Relaxed structures from a DFT study of a free-standing (001) film of 6 cation layers cut from tetragonal (P42/nmc) ZrO2; indexed on a 3.6 × 3.6 × 5.2 Å cell, with 3 H2O taken up on each face per 26 Å² cell

They can include metastable forms, forms that only their symmetry keeps from distorting, and reference structures, such as a clean host or a free molecule. Many lattices were held, and may come from another functional. Learned potentials proposed many of the starting structures, and made any amorphous part.

A film (12 H, 30 O and 12 Zr atoms), relaxed in r2SCAN+rVV10:
54
Lattice="5.0837 0 0 0 5.0837 0 0 0 35.7" pbc="T T F"
H 2.123 3.273 7.004
O 2.095 2.706 7.78
H 0.455 1.832 8.385
H 3.973 1.962 8.489
H 1.9 3.326 8.531
O 4.755 1.548 8.899
H 0.465 4.789 9.529
O 1.098 4.141 9.868
O 3.599 3.556 10.245
H 2.525 2.281 10.272
O 1.858 1.559 10.4
Zr 0.027 2.602 11.092
Zr 2.568 4.882 11.355
O 4.328 0.886 11.828
O 1.311 3.544 12.42
O 3.857 3.626 12.834
O 1.728 0.911 13.05
Zr 0.043 5.005 13.744
Zr 2.49 2.557 14.034
O 4.098 1.374 14.707
O 1.185 3.851 15.022
O 3.716 3.8 15.513
O 1.486 1.381 15.591
Zr 5.017 2.446 16.457
Zr 2.413 4.947 16.628
O 3.7 1.253 17.496
O 1.155 3.663 17.602
O 1.157 1.121 18.097
O 3.698 3.795 18.204
Zr 2.411 2.408 19.072
Zr 5.014 4.99 19.241
O 1.483 3.925 20.11
O 3.712 1.258 20.185
O 1.181 1.312 20.678
O 4.094 3.917 20.992
Zr 2.488 0.019 21.665
Zr 0.042 2.468 21.957
O 1.726 3.458 22.651
O 3.855 1.088 22.866
O 1.31 1.007 23.281
O 4.326 3.432 23.874
Zr 2.566 2.346 24.347
Zr 0.025 0.065 24.609
O 1.856 4.107 25.301
H 2.523 4.828 25.429
O 3.597 1.02 25.455
O 1.096 1.605 25.833
H 0.462 2.253 26.172
O 4.753 4.099 26.804
H 1.899 0.792 27.17
H 3.97 4.514 27.212
H 0.452 4.383 27.318
O 2.096 0.174 27.922
H 2.126 0.743 28.696

A film (12 H, 30 O and 12 Zr atoms), relaxed in r2SCAN+rVV10:
54
Lattice="5.0837 0 0 0 5.0837 0 0 0 35.6" pbc="T T F"
H 4.132 4.23 6.977
O 4.83 4.448 7.602
H 0.839 1.413 8.193
H 0.597 2.973 8.293
H 4.348 4.849 8.372
O 1.059 2.205 8.706
H 3.055 1.385 9.337
O 3.678 0.719 9.657
O 1.157 5.014 10.038
H 0.435 4.324 10.111
O 4.267 3.324 10.412
Zr 0.204 1.664 10.901
Zr 2.847 4.459 11.248
O 1.697 2.792 11.619
O 3.958 0.924 12.292
O 1.376 0.47 12.63
O 3.645 3.615 13.072
Zr 2.438 2.02 13.564
Zr 4.971 4.868 13.962
O 1.108 3.267 14.423
O 3.872 1.316 14.948
O 1.359 0.887 15.285
O 4.103 3.978 15.723
Zr 0.277 2.435 16.259
Zr 2.832 0.172 16.632
O 1.539 3.742 17.182
O 3.913 1.668 17.612
O 1.347 1.332 17.93
O 3.813 4.268 18.349
Zr 2.422 2.858 18.945
Zr 4.995 0.515 19.275
O 1.531 4.435 19.907
O 3.717 1.863 20.255
O 1.167 1.83 20.564
O 4.179 4.535 21.055
Zr 2.422 0.469 21.595
Zr 5.014 2.902 21.903
O 1.693 3.884 22.517
O 3.741 1.539 22.858
O 1.195 1.456 23.181
O 4.264 3.862 23.826
Zr 2.467 2.793 24.268
Zr 4.989 0.53 24.539
O 1.755 4.569 25.19
H 2.417 0.205 25.35
O 3.484 1.479 25.413
O 0.988 2.064 25.744
H 0.354 2.717 26.074
O 4.661 4.549 26.727
H 1.792 1.238 27.093
H 3.877 4.961 27.133
H 0.358 4.84 27.243
O 1.962 0.611 27.842
H 1.97 1.171 28.623

A film (12 H, 30 O and 12 Zr atoms), relaxed in r2SCAN+rVV10:
54
Lattice="5.0837 0 0 0 5.0837 0 0 0 34.2" pbc="T T F"
H 2.388 4.932 7.018
O 1.431 4.888 7.134
H 1.003 1.704 7.575
H 1.107 3.271 7.723
H 1.302 5.062 8.124
O 1.055 2.423 8.228
H 2.89 1.635 8.904
O 3.501 0.952 9.216
H 4.742 4.18 9.482
O 0.978 0.178 9.605
O 4.056 3.537 9.787
Zr 0.072 1.788 10.374
Zr 2.593 4.737 10.765
O 1.508 3.02 11.134
O 3.793 1.146 11.808
O 1.213 0.703 12.142
O 3.517 3.816 12.509
Zr 2.276 2.278 13.068
Zr 4.779 0.01 13.46
O 0.977 3.556 13.967
O 3.694 1.506 14.452
O 1.178 1.164 14.758
O 3.795 4.099 15.153
Zr 0.11 2.69 15.759
Zr 2.622 0.352 16.098
O 0.999 4.268 16.707
O 3.905 1.709 17.103
O 1.366 1.656 17.383
O 3.443 4.377 17.848
Zr 0.118 0.299 18.415
Zr 2.643 2.717 18.718
O 0.854 3.712 19.307
O 3.917 1.343 19.743
O 1.378 1.318 20.004
O 3.381 3.72 20.511
Zr 0.099 2.679 21.051
Zr 2.644 0.324 21.365
O 0.826 4.399 21.912
O 3.896 1.659 22.377
O 1.363 1.728 22.613
O 3.336 4.408 23.255
Zr 0.119 0.297 23.66
Zr 2.523 2.712 24.037
O 0.785 3.689 24.547
O 4.02 1.517 25.011
O 1.462 1.135 25.185
H 2.128 0.507 25.501
H 4.692 1.966 25.537
H 0.529 3.876 26.008
O 2.929 3.773 26.138
H 3.792 3.784 26.626
H 2.202 3.635 26.771
O 0.338 3.959 27.023
H 0.401 4.909 27.182
